Relaxed structures from a DFT study of these cases:
- Sb in place of one Ir atom 0.3 Å below the Al/Ir-terminated IrAl(110) surface
- Sb in place of one Ir atom 2.3 Å below the Al/Ir-terminated IrAl(110) surface
- Sb in place of one Ir atom 4.4 Å below the Al/Ir-terminated IrAl(110) surface

They can include metastable forms, forms that only their symmetry keeps from distorting, and reference structures, such as a clean host or a free molecule. Many lattices were held, and may come from another functional. Learned potentials proposed many of the starting structures, and made any amorphous part.

A slab (24 Al, 23 Ir and 1 Sb atoms), relaxed in rev-vdW-DF2 with the first 16 atoms held:
48
Lattice="7.3646 0 0 -2.4549 6.9434 0 0 0 24.1" pbc="T T F"
Al 3.682 0 5.5
Ir 6.137 0.868 5.5
Al 1.227 1.736 5.5
Ir 3.682 2.604 5.5
Al -1.227 3.472 5.5
Ir 1.227 4.34 5.5
Al 3.682 5.207 5.5
Ir -1.227 6.075 5.5
Al 0 0 7.626
Ir 2.455 0.868 7.626
Al 4.91 1.736 7.626
Ir 0 2.604 7.626
Al 2.455 3.472 7.626
Ir 4.91 4.34 7.626
Al 0 5.207 7.626
Ir 2.455 6.075 7.626
Al 1.221 1.74 9.742
Ir 3.686 2.611 9.744
Al 6.134 3.474 9.748
Al 3.685 5.206 9.744
Ir -1.233 6.069 9.744
Al 1.232 6.94 9.739
Ir 6.137 0.869 9.752
Ir 1.227 4.34 9.752
Ir 2.454 0.867 11.827
Al 0.002 0.001 11.89
Al 4.905 1.741 11.887
Ir -0.009 2.609 11.874
Al 2.454 3.468 11.89
Ir 4.906 4.342 11.871
Al -0.007 5.209 11.888
Ir 2.463 6.069 11.863
Ir 6.12 0.858 13.948
Ir 1.229 4.356 13.948
Al 1.232 1.73 14.008
Ir 3.694 2.627 13.96
Ir -1.248 6.053 13.96
Al 1.231 6.938 13.998
Al 6.068 3.517 14.154
Al 3.729 5.171 14.15
Ir 2.499 0.832 16
Ir 0.001 2.597 16.017
Ir 2.488 6.048 16.117
Al 0.045 0.048 16.211
Al 4.924 1.756 16.206
Al 2.419 3.407 16.21
Al -0.018 5.18 16.205
Sb 4.147 4.871 17.872

A slab (24 Al, 23 Ir and 1 Sb atoms), relaxed in rev-vdW-DF2 with the first 16 atoms held:
48
Lattice="7.3646 0 0 -2.4549 6.9434 0 0 0 24.1" pbc="T T F"
Al 3.682 0 5.5
Ir 6.137 0.868 5.5
Al 1.227 1.736 5.5
Ir 3.682 2.604 5.5
Al -1.227 3.472 5.5
Ir 1.227 4.34 5.5
Al 3.682 5.207 5.5
Ir -1.227 6.075 5.5
Al 0 0 7.626
Ir 2.455 0.868 7.626
Al 4.91 1.736 7.626
Ir 0 2.604 7.626
Al 2.455 3.472 7.626
Ir 4.91 4.34 7.626
Al 0 5.207 7.626
Ir 2.455 6.075 7.626
Al 1.227 1.727 9.744
Al -1.226 3.48 9.744
Al 3.691 5.21 9.745
Ir -1.227 6.075 9.735
Al 1.22 6.939 9.744
Ir 6.137 0.868 9.761
Ir 3.683 2.603 9.766
Ir 1.229 4.339 9.761
Al 7.358 0.005 11.896
Ir 2.454 0.863 11.9
Al 4.899 1.743 11.862
Ir 0.001 2.602 11.883
Al 2.468 3.462 11.862
Ir 4.914 4.342 11.9
Al 0.009 5.201 11.896
Ir 2.456 6.074 11.884
Ir 6.034 0.939 13.968
Ir 1.332 4.265 13.968
Ir -1.227 6.074 13.984
Al 1.085 1.659 14.077
Al -1.083 3.545 14.076
Al 3.707 5.365 14.077
Al 1.205 6.782 14.077
Sb 3.684 2.602 14.415
Ir 2.468 0.882 16.1
Ir -0.001 2.601 16.116
Ir 4.9 4.322 16.1
Ir 2.455 6.072 16.117
Al -0.001 5.207 16.338
Al -2.453 6.941 16.338
Al 5.064 1.624 16.791
Al 2.301 3.577 16.79

A slab (24 Al, 23 Ir and 1 Sb atoms), relaxed in rev-vdW-DF2 with the first 16 atoms held:
48
Lattice="7.3646 0 0 -2.4549 6.9434 0 0 0 24.1" pbc="T T F"
Al 3.682 0 5.5
Ir 6.137 0.868 5.5
Al 1.227 1.736 5.5
Ir 3.682 2.604 5.5
Al -1.227 3.472 5.5
Ir 1.227 4.34 5.5
Al 3.682 5.207 5.5
Ir -1.227 6.075 5.5
Al 0 0 7.626
Ir 2.455 0.868 7.626
Al 4.91 1.736 7.626
Ir 0 2.604 7.626
Al 2.455 3.472 7.626
Ir 4.91 4.34 7.626
Al 0 5.207 7.626
Ir 2.455 6.075 7.626
Al 1.205 1.752 9.677
Al 1.251 6.927 9.677
Ir 6.138 0.868 9.789
Ir 3.689 2.611 9.789
Al -1.228 3.473 9.752
Ir 1.228 4.339 9.789
Al 3.684 5.207 9.752
Ir -1.232 6.068 9.789
Al 5.051 1.819 11.939
Ir 0.097 2.536 11.913
Al 2.487 3.632 11.939
Ir 4.911 4.34 11.919
Al -0.03 5.048 11.939
Ir 2.36 6.143 11.912
Al 4.77 6.861 11.939
Sb 2.456 0.868 12.057
Ir 6.138 0.868 14.024
Ir 3.671 2.587 13.993
Ir 1.229 4.34 14.024
Ir -1.213 6.096 13.993
Al 6.13 3.478 14.164
Al 3.691 5.202 14.164
Al 1.151 1.791 14.333
Al 1.306 6.89 14.332
Ir 2.458 0.872 16.204
Ir -0.061 2.651 16.221
Ir 4.913 4.343 16.158
Ir 2.52 6.033 16.221
Al 0.017 0.014 16.45
Al 4.898 1.727 16.45
Al 2.451 3.457 16.45
Al 0.008 5.228 16.449
